Relaxed structures: Fddd SrN6(001) on I-4 ZnGa2Te4(100)

2 cells of SrN6(001) on 1 of ZnGa2Te4(100), with [100] along [010]; the film is strained by +2.2% and −2.1% in the plane and +0.5% along its normal. The learned potential PET-MAD placed the film on the substrate, for up to three pairs of terminations. DFT then relaxed up to 6 Å on each side of the interface, with the rest of the substrate held and the rest of the film rigid, and the same atoms of each slab alone.

The interface (16 Ga, 84 N, 14 Sr, 32 Te and 8 Zn atoms), relaxed in r2SCAN+rVV10:
154
Lattice="5.9775 0 0 0 11.8225 0 0 0 60.48" pbc="T T F"
Te 4.536 7.309 7.632
Te 1.435 10.416 7.72
Ga 5.94 8.798 9.139
Zn 3.367 6.391 9.655
Ga 2.614 11.374 9.722
Te 1.415 1.615 10.725
Te 4.578 4.334 10.746
Te 1.5 7.566 10.986
Te 4.485 10.184 10.983
Zn 0.006 0.038 12.368
Ga 3.004 2.971 12.365
Ga 0.007 5.898 12.357
Te 4.397 7.489 13.756
Te 1.596 10.245 13.772
Te 1.393 4.334 13.944
Te 4.569 1.577 13.959
Ga 2.989 0 15.352
Zn 2.989 5.911 15.352
Ga 0 8.867 15.352
Te 1.409 1.577 16.745
Te 4.585 4.334 16.761
Te 1.58 7.489 16.948
Te 4.381 10.245 16.932
Zn 0 0 18.341
Ga 2.989 2.956 18.341
Ga 0 5.911 18.341
Te 4.397 7.489 19.733
Te 1.596 10.245 19.749
Te 4.569 1.577 19.937
Te 1.393 4.334 19.921
Ga 2.989 0 21.329
Zn 2.989 5.911 21.329
Ga 0 8.867 21.329
Te 1.409 1.577 22.722
Te 4.585 4.334 22.738
Te 1.58 7.489 22.926
Te 4.381 10.245 22.91
Zn 0 0 24.318
Ga 2.989 2.956 24.318
Ga 0 5.911 24.318
Te 4.397 7.489 25.711
Te 1.596 10.245 25.727
Te 4.569 1.577 25.914
Te 1.393 4.334 25.898
Zn 2.95 5.955 27.344
Ga 5.958 8.893 27.31
Ga 3.012 11.789 27.295
Te 1.467 1.614 28.6
Te 4.626 4.324 28.6
Te 4.42 10.294 28.932
Te 1.533 7.564 28.966
Zn 0.049 0.229 30.237
Ga 3.13 2.836 30.202
Ga 0.07 5.779 30.224
N 1.002 10.735 31.591
Te 1.812 4.486 31.677
N 4.973 6.389 31.793
Te 4.459 1.475 31.942
N 4.014 7.116 31.887
N 3.093 7.771 32.058
N 0.079 10.13 32.052
N 5.142 9.576 32.479
Sr 2.862 10.466 33.463
Sr 5.329 4.493 33.728
N 1.946 0.796 34.901
N 1.103 1.605 34.987
N 0.663 9.755 34.998
N 0.263 2.417 35.095
N 3.249 3.735 35.107
N 2.423 4.566 35.11
N 1.595 5.389 35.061
N 4.868 6.699 35.08
N 4.076 7.564 35.097
N 3.288 8.428 35.148
N 5.761 10.525 35.054
N 4.876 11.292 35.066
Sr 4.058 1.574 36.452
Sr 1.079 7.569 36.461
N 4.469 4.098 37.9
N 5.555 4.545 37.911
N 0.661 4.988 37.898
N 1.48 10.009 37.9
N 2.567 10.456 37.911
N 3.65 10.899 37.898
N 5.968 1.141 38.104
N 1.064 1.595 38.082
N 2.144 2.043 38.09
N 2.979 7.052 38.104
N 4.053 7.506 38.082
N 5.133 7.954 38.09
Sr 2.564 4.538 39.455
Sr 5.553 10.449 39.455
N 5.152 1.145 40.824
N 4.061 1.581 40.833
N 2.971 2.015 40.81
N 2.163 7.056 40.824
N 1.073 7.492 40.833
N 5.96 7.926 40.81
N 0.657 4.088 41.002
N 5.547 4.518 40.994
N 4.469 4.966 41.025
N 3.645 9.999 41.002
N 2.559 10.429 40.994
N 1.48 10.877 41.025
Sr 1.072 1.589 42.382
Sr 4.061 7.5 42.382
N 1.48 4.098 43.736
N 2.567 4.545 43.747
N 3.65 4.988 43.734
N 4.469 10.009 43.736
N 5.555 10.456 43.747
N 0.661 10.899 43.734
N 2.979 1.141 43.94
N 4.053 1.595 43.917
N 5.133 2.043 43.927
N 5.968 7.052 43.94
N 1.064 7.506 43.917
N 2.144 7.954 43.927
Sr 5.553 4.538 45.291
Sr 2.564 10.449 45.291
N 5.96 2.015 46.646
N 2.971 7.926 46.646
N 2.163 1.145 46.66
N 1.073 1.581 46.669
N 5.152 7.056 46.66
N 4.061 7.492 46.669
N 3.645 4.088 46.838
N 2.559 4.518 46.83
N 0.657 9.999 46.838
N 5.547 10.429 46.83
N 1.48 4.966 46.861
N 4.469 10.877 46.861
Sr 4.061 1.611 48.295
Sr 1.072 7.522 48.295
N 5.555 4.573 49.743
N 2.566 10.484 49.743
N 0.216 0.824 49.783
N 1.074 1.618 49.8
N 1.931 2.412 49.779
N 4.742 3.731 49.754
N 0.389 5.415 49.766
N 3.205 6.735 49.783
N 4.062 7.529 49.8
N 4.92 8.323 49.779
N 1.754 9.642 49.754
N 3.378 11.326 49.766
Sr 2.569 4.572 51.126
Sr 5.557 10.483 51.126
N 0.731 4.38 52.783
N 5.557 4.573 52.786
N 4.404 4.762 52.793
N 3.72 10.291 52.783
N 2.568 10.484 52.786
N 1.415 10.674 52.793

The strained slab of Fddd SrN6(001) alone (84 N and 14 Sr atoms), relaxed in r2SCAN+rVV10:
98
Lattice="5.9775 0 0 0 11.8225 0 0 0 34.56" pbc="T T F"
N 1.457 4.298 6.902
N 2.6 4.548 6.901
N 3.743 4.798 6.891
N 4.445 10.198 6.905
N 5.587 10.453 6.904
N 0.751 10.707 6.894
Sr 5.588 4.576 8.507
Sr 2.598 10.486 8.508
N 1.96 0.824 9.896
N 1.105 1.623 9.888
N 0.25 2.422 9.906
N 3.407 3.729 9.914
N 2.6 4.578 9.924
N 1.793 5.428 9.911
N 4.949 6.735 9.896
N 4.093 7.534 9.888
N 3.238 8.333 9.908
N 0.416 9.639 9.915
N 5.588 10.489 9.924
N 4.781 11.339 9.91
Sr 4.092 1.62 11.354
Sr 1.103 7.531 11.354
N 4.501 4.115 12.797
N 5.587 4.562 12.808
N 0.693 5.005 12.795
N 1.512 10.027 12.797
N 2.599 10.473 12.808
N 3.682 10.916 12.795
N 0.022 1.158 13.001
N 1.096 1.612 12.979
N 2.176 2.06 12.988
N 3.011 7.069 13.001
N 4.085 7.524 12.979
N 5.165 7.972 12.988
Sr 2.596 4.555 14.352
Sr 5.585 10.466 14.352
N 5.184 1.162 15.721
N 4.093 1.598 15.73
N 3.003 2.032 15.707
N 2.195 7.073 15.721
N 1.105 7.509 15.73
N 0.015 7.943 15.707
N 0.689 4.105 15.899
N 5.58 4.535 15.891
N 4.501 4.983 15.922
N 3.678 10.016 15.899
N 2.591 10.446 15.891
N 1.512 10.895 15.922
Sr 1.104 1.606 17.279
Sr 4.093 7.518 17.279
N 1.512 4.115 18.633
N 2.599 4.562 18.644
N 3.682 5.005 18.631
N 4.501 10.027 18.633
N 5.587 10.473 18.644
N 0.693 10.916 18.631
N 3.011 1.158 18.837
N 4.085 1.612 18.815
N 5.165 2.06 18.824
N 0.022 7.069 18.837
N 1.096 7.524 18.815
N 2.176 7.972 18.824
Sr 5.585 4.555 20.188
Sr 2.596 10.466 20.188
N 0.015 2.032 21.543
N 3.003 7.943 21.543
N 2.195 1.162 21.557
N 1.105 1.598 21.566
N 5.184 7.073 21.557
N 4.093 7.509 21.566
N 3.678 4.105 21.735
N 2.591 4.535 21.727
N 0.689 10.016 21.735
N 5.58 10.446 21.727
N 1.512 4.983 21.758
N 4.501 10.895 21.758
Sr 4.093 1.628 23.192
Sr 1.104 7.539 23.192
N 5.587 4.59 24.641
N 2.598 10.501 24.641
N 0.248 0.841 24.68
N 1.106 1.635 24.697
N 1.963 2.429 24.676
N 4.774 3.748 24.651
N 0.421 5.432 24.663
N 3.237 6.753 24.68
N 4.095 7.547 24.697
N 4.952 8.34 24.676
N 1.786 9.659 24.651
N 3.41 11.343 24.663
Sr 2.601 4.589 26.024
Sr 5.589 10.501 26.024
N 0.763 4.397 27.68
N 5.589 4.59 27.683
N 4.436 4.779 27.69
N 3.752 10.308 27.68
N 2.6 10.502 27.683
N 1.448 10.691 27.69

The interface (16 Ga, 84 N, 14 Sr, 32 Te and 8 Zn atoms), relaxed in r2SCAN+rVV10:
154
Lattice="5.9775 0 0 0 11.8225 0 0 0 60.48" pbc="T T F"
Te 4.536 7.309 7.674
Te 1.435 10.416 7.762
Ga 5.94 8.798 9.181
Zn 3.367 6.391 9.697
Ga 2.614 11.374 9.764
Te 1.415 1.615 10.767
Te 4.578 4.334 10.788
Te 1.5 7.566 11.028
Te 4.485 10.184 11.025
Zn 0.006 0.038 12.411
Ga 3.004 2.971 12.407
Ga 0.007 5.898 12.399
Te 4.397 7.489 13.798
Te 1.596 10.245 13.814
Te 4.569 1.577 14.001
Te 1.393 4.334 13.986
Ga 2.989 0 15.394
Zn 2.989 5.911 15.394
Ga 0 8.867 15.394
Te 1.409 1.577 16.787
Te 4.585 4.334 16.803
Te 1.58 7.489 16.99
Te 4.381 10.245 16.974
Zn 0 0 18.383
Ga 2.989 2.956 18.383
Ga 0 5.911 18.383
Te 4.397 7.489 19.776
Te 1.596 10.245 19.791
Te 4.569 1.577 19.979
Te 1.393 4.334 19.963
Ga 2.989 0 21.372
Zn 2.989 5.911 21.372
Ga 0 8.867 21.372
Te 1.409 1.577 22.764
Te 4.585 4.334 22.78
Te 1.58 7.489 22.968
Te 4.381 10.245 22.952
Zn 0 0 24.36
Ga 2.989 2.956 24.36
Ga 0 5.911 24.36
Te 4.397 7.489 25.753
Te 1.596 10.245 25.769
Te 1.393 4.334 25.94
Te 4.569 1.577 25.956
Ga 5.97 8.879 27.338
Zn 2.969 5.947 27.365
Ga 3 11.801 27.367
Te 4.604 4.291 28.629
Te 1.37 1.56 28.673
Te 1.551 7.544 28.979
Te 4.412 10.227 28.977
Ga 3.008 2.901 30.224
Ga 0.101 5.739 30.205
Zn 5.917 0.114 30.338
Te 1.854 4.642 31.748
N 5.086 6.51 31.73
N 4.331 7.414 31.836
Te 4.215 1.375 31.869
N 3.584 8.276 32.005
N 1.052 11.162 32.012
N 1.057 0.21 32.83
N 1.062 1.053 33.621
Sr 2.604 9.769 33.767
Sr 5.691 3.53 33.938
N 3.577 4.602 35.118
N 1.144 6.712 35.106
N 1.974 7.542 35.072
N 4.743 8.797 35.06
N 5.597 9.596 35.146
N 0.319 5.884 35.164
N 0.468 10.398 35.208
N 2.709 3.828 35.292
N 4.098 0.763 35.426
N 1.849 3.059 35.443
N 3.356 11.682 35.352
N 4.83 1.667 35.538
Sr 1.133 0.772 36.614
Sr 4.119 6.698 36.606
N 0.718 3.265 38.068
N 5.612 3.708 38.081
N 4.526 4.154 38.07
N 3.707 9.176 38.068
N 2.624 9.619 38.081
N 1.537 10.066 38.07
N 5.19 0.298 38.261
N 4.11 0.746 38.252
N 3.036 1.2 38.274
N 2.201 6.209 38.261
N 1.121 6.657 38.252
N 0.047 7.112 38.274
Sr 2.621 3.715 39.625
Sr 5.61 9.626 39.625
N 0.04 0.326 40.98
N 1.13 0.761 41.003
N 2.22 1.196 40.994
N 3.028 6.238 40.98
N 4.118 6.672 41.003
N 5.209 7.108 40.994
N 4.526 3.286 41.195
N 5.605 3.735 41.164
N 0.714 4.165 41.172
N 1.538 9.197 41.195
N 2.616 9.646 41.164
N 3.702 10.076 41.172
Sr 4.117 0.752 42.552
Sr 1.129 6.663 42.552
N 3.707 3.265 43.904
N 2.624 3.708 43.917
N 1.537 4.154 43.906
N 0.718 9.176 43.904
N 5.612 9.619 43.917
N 4.526 10.066 43.906
N 2.201 0.298 44.097
N 1.121 0.746 44.088
N 0.047 1.2 44.11
N 5.19 6.209 44.097
N 4.11 6.657 44.088
N 3.036 7.112 44.11
Sr 5.61 3.715 45.461
Sr 2.621 9.626 45.461
N 3.028 0.326 46.816
N 4.118 0.761 46.839
N 5.209 1.196 46.83
N 0.04 6.238 46.816
N 1.13 6.672 46.839
N 2.22 7.108 46.83
N 1.538 3.286 47.031
N 2.616 3.735 47
N 3.702 4.165 47.008
N 4.526 9.197 47.031
N 5.605 9.646 47
N 0.714 10.076 47.008
Sr 1.128 0.727 48.474
Sr 4.117 6.638 48.474
N 4.119 0.717 49.889
N 3.306 1.558 49.875
N 5.606 3.675 49.921
N 4.765 4.489 49.937
N 1.945 5.788 49.866
N 1.131 6.628 49.889
N 0.317 7.47 49.875
N 2.617 9.586 49.921
N 1.777 10.4 49.937
N 4.933 11.699 49.866
N 0.47 2.863 49.952
N 3.459 8.774 49.952
Sr 2.621 3.671 51.327
Sr 5.61 9.582 51.327
N 1.126 0.712 52.717
N 1.655 1.757 52.715
N 3.584 5.578 52.733
N 4.115 6.623 52.717
N 4.644 7.668 52.715
N 0.595 11.49 52.733

The strained slab of Fddd SrN6(001) alone (84 N and 14 Sr atoms), relaxed in r2SCAN+rVV10:
98
Lattice="5.9775 0 0 0 11.8225 0 0 0 33.6" pbc="T T F"
N 1.158 0.735 6.683
N 0.611 1.771 6.667
N 4.696 5.612 6.684
N 4.146 6.646 6.684
N 3.596 7.68 6.668
N 1.706 11.522 6.683
Sr 5.64 3.684 8.008
Sr 2.65 9.595 8.009
N 1.812 2.858 9.43
N 2.65 3.676 9.446
N 3.488 4.495 9.427
N 4.8 8.769 9.429
N 5.638 9.587 9.446
N 0.498 10.406 9.428
N 4.147 0.723 9.493
N 4.945 1.582 9.504
N 0.362 5.775 9.51
N 1.159 6.635 9.494
N 1.956 7.494 9.505
N 3.35 11.687 9.509
Sr 1.157 0.719 10.873
Sr 4.146 6.63 10.873
N 0.75 3.23 12.322
N 5.644 3.673 12.335
N 4.558 4.119 12.323
N 3.738 9.141 12.322
N 2.655 9.584 12.335
N 1.569 10.031 12.323
N 5.222 0.263 12.514
N 4.141 0.711 12.505
N 3.068 1.166 12.527
N 2.233 6.174 12.514
N 1.153 6.622 12.505
N 0.079 7.077 12.527
Sr 2.653 3.68 13.879
Sr 5.641 9.591 13.879
N 0.071 0.291 15.234
N 2.252 1.162 15.248
N 3.06 6.203 15.234
N 5.241 7.073 15.248
N 1.161 0.726 15.257
N 4.15 6.637 15.257
N 4.558 3.251 15.448
N 5.636 3.7 15.418
N 0.746 4.13 15.426
N 1.569 9.163 15.448
N 2.648 9.611 15.418
N 3.734 10.041 15.426
Sr 4.149 0.717 16.806
Sr 1.161 6.628 16.806
N 3.738 3.23 18.158
N 2.655 3.673 18.171
N 1.569 4.119 18.16
N 0.75 9.141 18.158
N 5.644 9.584 18.171
N 4.558 10.031 18.16
N 1.153 0.711 18.341
N 4.141 6.622 18.341
N 2.233 0.263 18.35
N 0.079 1.166 18.364
N 5.222 6.174 18.35
N 3.068 7.077 18.364
Sr 5.641 3.68 19.715
Sr 2.653 9.591 19.715
N 3.06 0.291 21.07
N 4.15 0.726 21.093
N 5.241 1.162 21.084
N 0.071 6.203 21.07
N 1.161 6.637 21.093
N 2.252 7.073 21.084
N 1.569 3.251 21.284
N 2.648 3.7 21.254
N 3.734 4.13 21.262
N 4.558 9.163 21.284
N 5.636 9.611 21.254
N 0.746 10.041 21.262
Sr 1.16 0.692 22.727
Sr 4.149 6.603 22.727
N 4.151 0.682 24.143
N 3.338 1.523 24.129
N 1.976 5.753 24.12
N 1.163 6.593 24.143
N 0.349 7.435 24.129
N 4.965 11.664 24.12
N 0.502 2.828 24.206
N 5.638 3.64 24.174
N 4.797 4.454 24.19
N 3.491 8.739 24.206
N 2.649 9.551 24.174
N 1.808 10.365 24.19
Sr 2.653 3.636 25.581
Sr 5.641 9.547 25.581
N 1.158 0.677 26.971
N 1.687 1.722 26.969
N 3.616 5.544 26.987
N 4.147 6.588 26.971
N 4.676 7.633 26.969
N 0.627 11.455 26.987
